Relaxed crystal structures

BaOs2P2 (I4/mmm), relaxed in PBE:
{"group": "I4/mmm", "cell": {"a": 4.075, "c": 12.24}, "sites": [["Ba", "2a", 0, 0, 0], ["Os", "4d", 0, 0.5, 0.25], ["P", "4e", 0, 0, 0.3449]]}

CsLaOs4P4 (P4/mmm), relaxed in PBE:
{"group": "P4/mmm", "cell": {"a": 4.081, "c": 12.527}, "sites": [["La", "1a", 0, 0, 0], ["Cs", "1d", 0.5, 0.5, 0.5], ["Os", "4i", 0, 0.5, 0.2151], ["P", "2h", 0.5, 0.5, 0.126], ["P", "2g", 0, 0, 0.3095]]}

KRu2P2 (I4/mmm), relaxed in PBE:
{"group": "I4/mmm", "cell": {"a": 4.045, "c": 12.637}, "sites": [["K", "2a", 0, 0, 0], ["Ru", "4d", 0, 0.5, 0.25], ["P", "4e", 0, 0, 0.3388]]}

CsThOs4P4 (P4/mmm), relaxed in PBE:
{"group": "P4/mmm", "cell": {"a": 4.097, "c": 12.204}, "sites": [["Th", "1a", 0, 0, 0], ["Cs", "1d", 0.5, 0.5, 0.5], ["Os", "4i", 0, 0.5, 0.2069], ["P", "2h", 0.5, 0.5, 0.1179], ["P", "2g", 0, 0, 0.3071]]}

CsTa2CP2 (P4/mmm), relaxed in PBE:
{"group": "P4/mmm", "cell": {"a": 4.227, "c": 7.731}, "sites": [["Cs", "1b", 0, 0, 0.5], ["Ta", "2f", 0, 0.5, 0], ["C", "1a", 0, 0, 0], ["P", "2h", 0.5, 0.5, 0.2102]]}

LaIrP (I41md), relaxed in PBE:
{"group": "I4_1md", "cell": {"a": 4.168, "c": 14.354}, "sites": [["La", "4a", 0, 0, 0], ["Ir", "4a", 0, 0, 0.5883], ["P", "4a", 0, 0, 0.421]]}

CsOs4P3 (P4/mmm), relaxed in PBE:
{"group": "P4/mmm", "cell": {"a": 4.013, "c": 9.959}, "sites": [["Cs", "1a", 0, 0, 0], ["Os", "4i", 0, 0.5, 0.3609], ["P", "1b", 0, 0, 0.5], ["P", "2h", 0.5, 0.5, 0.2435]]}

Os2P (Fm-3m), relaxed in PBE:
{"group": "Fm-3m", "cell": {"a": 5.584}, "sites": [["P", "4a", 0, 0, 0], ["Os", "8c", 0.25, 0.25, 0.25]]}

CsAcOs4P4 (P4/mmm), relaxed in PBE:
{"group": "P4/mmm", "cell": {"a": 4.088, "c": 12.769}, "sites": [["Ac", "1a", 0, 0, 0], ["Cs", "1d", 0.5, 0.5, 0.5], ["Os", "4i", 0, 0.5, 0.2207], ["P", "2h", 0.5, 0.5, 0.1325], ["P", "2g", 0, 0, 0.3127]]}

LaRuPO (P4/nmm), relaxed in PBE:
{"group": "P4/nmm", "origin": 2, "cell": {"a": 4.062, "c": 8.518}, "sites": [["La", "2c", 0.25, 0.25, 0.1446], ["Ru", "2b", 0.75, 0.25, 0.5], ["P", "2c", 0.25, 0.25, 0.636], ["O", "2a", 0.75, 0.25, 0]]}

CsThRe4P4 (P4/mmm), relaxed in PBE:
{"group": "P4/mmm", "cell": {"a": 4.177, "c": 12.003}, "sites": [["Th", "1a", 0, 0, 0], ["Cs", "1d", 0.5, 0.5, 0.5], ["Re", "4i", 0, 0.5, 0.2011], ["P", "2h", 0.5, 0.5, 0.1081], ["P", "2g", 0, 0, 0.296]]}
